Relaxed surfaces of CaTbAlTe4 (Pnma)

Miller indices refer to the conventional cell with roughly a = 14.9 Å, b = 8.9 Å, c = 7.2 Å. A slab's termination, or an adsorbate's site, needn't be the most stable one. Unless it was free, the lattice is the bulk crystal's, which may come from another functional.

A (121) slab (12 Al, 12 Ca, 12 Tb and 48 Te atoms), relaxed in r2SCAN+rVV10 with the first 30 atoms held:
84
Lattice="16.813 0 0 -6.1497 15.7339 0 0 0 26.6349" pbc="T T F"
Te 4.661 1.819 11.352
Te 15.227 2.801 11.621
Te 12.152 10.481 11.895
Te -2.012 6.995 11.999
Te -4.861 15.196 12.227
Tb 0.563 15.502 12.435
Tb 8.941 15.552 12.469
Al 5.913 7.949 12.65
Te 12.054 0.138 12.688
Te 8.524 8.072 12.734
Te 8.478 12.517 12.882
Te 11.553 4.464 13.156
Al 3.06 1.051 13.31
Ca 0 4.995 13.317
Ca 8.407 4.995 13.317
Al -3.06 8.938 13.324
Ca -3.075 12.862 13.317
Ca 5.332 12.862 13.317
Te 5.26 5.525 13.479
Te 2.186 13.206 13.753
Te 8.289 1.917 13.901
Te 4.759 9.851 13.947
Al 10.9 2.04 13.985
Tb 1.723 10.172 14.166
Tb 10.1 10.222 14.2
Te -1.289 10.528 14.408
Te 2.012 2.995 14.636
Te -1.489 15.242 14.74
Te 1.586 7.188 15.014
Te 12.152 8.171 15.283
Te 1.882 11.675 7.856
Te 1.421 1.93 8.099
Te -1.624 4.95 8.121
Te -1.935 9.999 8.222
Te 9.194 10.625 8.78
Te 11.48 2.779 8.856
Te 11.364 6.868 9.092
Tb 12.034 9.645 9.092
Ca -0.446 7.479 9.396
Al 0.057 3.496 9.549
Al -0.084 11.364 9.504
Te 8.643 14.911 9.492
Ca 5.528 15.538 9.635
Ca 8.482 7.676 9.674
Ca -3.26 15.638 9.668
Al 9.153 2.497 9.784
Te 8.44 0.076 9.9
Tb 3.462 10.32 9.861
Te 5.267 7.816 10.019
Te 7.665 4.579 10.114
Te 5.435 12.472 10.158
Al 8.105 12.506 10.249
Tb 13.236 4.824 10.368
Te 1.669 5.409 10.631
Tb 4.582 4.808 10.718
Te -1.146 13.437 10.778
Te 0.98 9.619 11.271
Te 15.833 0.37 15.364
Tb 12.231 5.181 15.917
Te 11.809 12.286 15.857
Te -1.669 4.58 16.004
Tb 3.577 5.165 16.267
Al 2.558 13.217 16.386
Te 9.148 5.41 16.521
Te 5.228 13.251 16.476
Te 11.546 2.173 16.616
Te 8.373 9.914 16.735
Tb 7.202 15.403 16.773
Al 7.66 7.493 16.85
Ca 8.332 2.313 16.96
Ca -2.89 10.085 16.967
Ca 5.136 10.186 17
Al -0.057 6.493 17.086
Te 2.021 10.812 17.143
Al 10.747 14.36 17.131
Ca 0.446 2.511 17.239
Tb 4.779 0.345 17.543
Te 5.449 3.121 17.543
Te 5.333 7.211 17.779
Te 1.47 15.099 17.854
Te -4.214 15.724 18.413
Te 1.624 5.039 18.514
Te -1.421 8.059 18.536
Te 8.781 14.048 18.779

A (121) slab (12 Al, 12 Ca, 12 Tb and 48 Te atoms), relaxed in r2SCAN+rVV10 with the first 30 atoms held:
84
Lattice="16.813 0 0 -6.1497 15.7339 0 0 0 27.3904" pbc="T T F"
Te 1.586 7.188 11.73
Te 12.152 8.171 11.999
Te 15.227 0.117 12.272
Te 11.726 12.364 12.377
Te -1.786 4.831 12.604
Tb 3.638 5.137 12.813
Tb 12.016 5.187 12.847
Al 2.838 13.319 13.028
Te 8.98 5.508 13.066
Te 5.449 13.442 13.112
Te 11.553 2.153 13.26
Te 8.478 9.834 13.534
Ca 0 2.497 13.695
Ca 8.407 2.497 13.695
Al -0.015 6.421 13.688
Ca -3.075 10.364 13.695
Ca 5.332 10.364 13.695
Al 10.679 14.308 13.702
Te 2.186 10.895 13.857
Te 5.26 2.842 14.13
Te 5.215 7.287 14.279
Te 1.684 15.221 14.325
Al 7.825 7.41 14.363
Tb -1.352 15.541 14.543
Tb 7.026 15.591 14.577
Te 1.786 0.163 14.786
Te -1.063 8.364 15.014
Te 1.586 4.878 15.118
Te -1.489 12.558 15.392
Te 9.077 13.54 15.661
Te -0.721 13.344 7.764
Te 4.716 2.073 8.275
Te 12.043 10.401 8.42
Te -5.054 15.443 8.607
Te 12.336 0.27 9.158
Te 8.483 8.014 9.404
Te 8.205 12.172 9.36
Tb 0.124 15.531 9.378
Ca -3.154 13.016 9.513
Tb 8.977 14.947 9.484
Al 3.011 1.043 9.817
Te 11.664 4.505 9.888
Ca 5.331 13.101 10.047
Ca 8.501 4.94 10.069
Te 5.287 5.424 10.24
Al -3.357 9.412 10.211
Ca 0.082 4.977 10.27
Al 6.121 7.803 10.256
Te 8.457 1.846 10.505
Te 4.69 9.945 10.494
Te 2.17 13.224 10.477
Al 11.075 2.071 10.625
Tb 10.028 10.294 10.772
Te -1.3 10.632 11.038
Tb 1.709 10.295 11.05
Te 1.959 2.969 11.341
Te -1.915 15.114 11.552
Te 12.578 5.615 15.838
Te 14.854 2.025 16.049
Tb 8.954 10.434 16.34
Te 11.964 10.096 16.352
Tb 0.635 10.435 16.618
Al 5.738 2.924 16.765
Te 8.356 3.149 16.885
Te 8.493 7.505 16.914
Te 5.973 10.783 16.896
Ca 16.731 0.018 17.121
Al 4.542 12.926 17.134
Al -2.793 11.317 17.18
Te 5.377 15.305 17.15
Ca 8.312 0.054 17.322
Ca 5.333 7.627 17.343
Te 5.149 0.489 17.502
Al 13.802 3.952 17.573
Tb 1.686 5.782 17.907
Ca -2.995 7.713 17.878
Tb 10.54 5.197 18.013
Te 2.458 8.557 18.031
Te 2.181 12.714 17.986
Te 4.477 4.725 18.232
Te -1.096 5.286 18.784
Te -1.38 10.327 18.971
Te 12.097 2.922 19.115
Te 11.385 7.385 19.626

A (011) slab (8 Al, 8 Ca, 8 Tb and 32 Te atoms), relaxed in r2SCAN+rVV10 with the first 20 atoms held:
56
Lattice="11.4142 0 0 0 15.1981 0 0 0 26.5897" pbc="T T F"
Te 2.926 9.029 11.705
Te 8.633 13.768 11.705
Ca 0 0 11.795
Ca 5.707 7.599 11.795
Te 2.781 1.43 11.884
Te 8.488 6.169 11.884
Tb 7.449 3.591 13.165
Tb 1.742 4.009 13.165
Te 10.394 2.617 13.315
Te 4.687 4.982 13.315
Te 10.427 10.217 13.274
Te 4.72 12.581 13.274
Al 1.304 8.97 13.705
Al 7.011 13.827 13.705
Te 6.393 1.053 14.467
Te 0.686 6.546 14.467
Ca 3.442 0 14.587
Ca 9.15 7.599 14.587
Te 6.199 8.652 14.706
Te 0.492 14.145 14.706
Te 3.554 10.308 7.642
Te 9.262 12.489 7.642
Al 5.448 8.924 8.562
Al 11.155 13.873 8.562
Te 10.897 1.129 8.843
Te 5.19 6.47 8.843
Ca 2.255 7.67 9.034
Te 10.634 8.563 8.958
Te 4.927 14.234 8.958
Ca 7.962 15.127 9.034
Te 6.809 2.628 10.294
Te 1.102 4.971 10.294
Te 6.759 10.247 10.361
Tb 9.711 11.138 10.363
Tb 4.004 11.659 10.363
Te 1.052 12.55 10.361
Al 4.879 1.026 10.517
Al 10.586 6.573 10.517
Al 11.186 1.314 15.497
Al 5.479 6.285 15.497
Te 2.136 2.55 15.877
Te 7.843 5.049 15.877
Te 2.225 10.175 15.886
Tb 5.098 11.386 15.931
Tb 10.805 11.411 15.931
Te 7.932 12.622 15.886
Ca 6.688 0.111 17.385
Ca 0.981 7.488 17.385
Te 9.796 9.082 17.369
Te 4.089 13.715 17.369
Te 9.718 1.085 17.621
Te 4.011 6.514 17.621
Tb 8.776 3.741 18.363
Tb 3.069 3.858 18.363
Te 5.94 2.827 18.958
Te 0.233 4.772 18.958

A (111) slab (8 Al, 8 Ca, 8 Tb and 32 Te atoms), relaxed in r2SCAN+rVV10 with the first 17 atoms held:
56
Lattice="11.4142 0 0 4.5292 16.1915 0 0 0 26.9154" pbc="T T F"
Te 7.455 10.432 11.297
Te 9.216 6.077 11.413
Al 4.403 1.945 12.188
Te 13.162 14.88 12.932
Te 6.694 2.967 13.023
Te 5.215 7.149 13.034
Al 5.833 9.686 13.154
Te 3.542 11.005 13.18
Ca 0 0 13.509
Ca 2.265 8.096 13.509
Te 12.401 5.186 13.838
Al 10.11 6.505 13.864
Te 10.728 9.043 13.984
Te 9.249 13.224 13.995
Te 2.781 1.311 14.086
Al 11.54 14.246 14.829
Te 6.728 10.114 15.605
Te 1.726 0.788 7.587
Ca 4.302 1.938 8.544
Te 7.063 3.373 8.694
Te 13.913 15.195 8.717
Al 0.279 0.05 9.515
Te 11.196 12.063 10.246
Te 12.987 7.674 10.459
Ca 8.037 1.079 10.632
Te 9.601 16.083 10.733
Te 3.461 3.959 10.775
Tb 14 13.097 10.769
Tb 11.998 4.936 10.899
Tb 6.335 5.031 10.949
Ca 10.322 9.137 10.871
Tb 8.551 13.216 11.084
Te 10.965 2.036 11.207
Te 5.575 14.215 11.182
Te 8.512 5.638 15.678
Te 10.365 1.931 15.838
Tb 7.345 2.764 16.031
Tb 9.741 10.846 15.967
Tb 3.799 11.405 16.004
Ca 5.801 7.153 16.1
Te 5.263 14.111 16.072
Ca 8.19 15.454 16.105
Tb 1.707 3.341 16.213
Te 4.645 4.189 16.548
Te 12.367 12.295 16.455
Te 11.118 16.103 16.602
Te 3.012 8.558 16.681
Al 0.274 0.184 17.138
Al 12.233 7.731 17.666
Te 2.234 1.139 18.363
Te 12.201 5.315 18.415
Te 10.233 9.087 18.43
Ca 9.157 6.064 18.648
Al 5.96 4.787 18.693
Te 7.833 3.154 19.078
Te 6.267 7.183 19.278
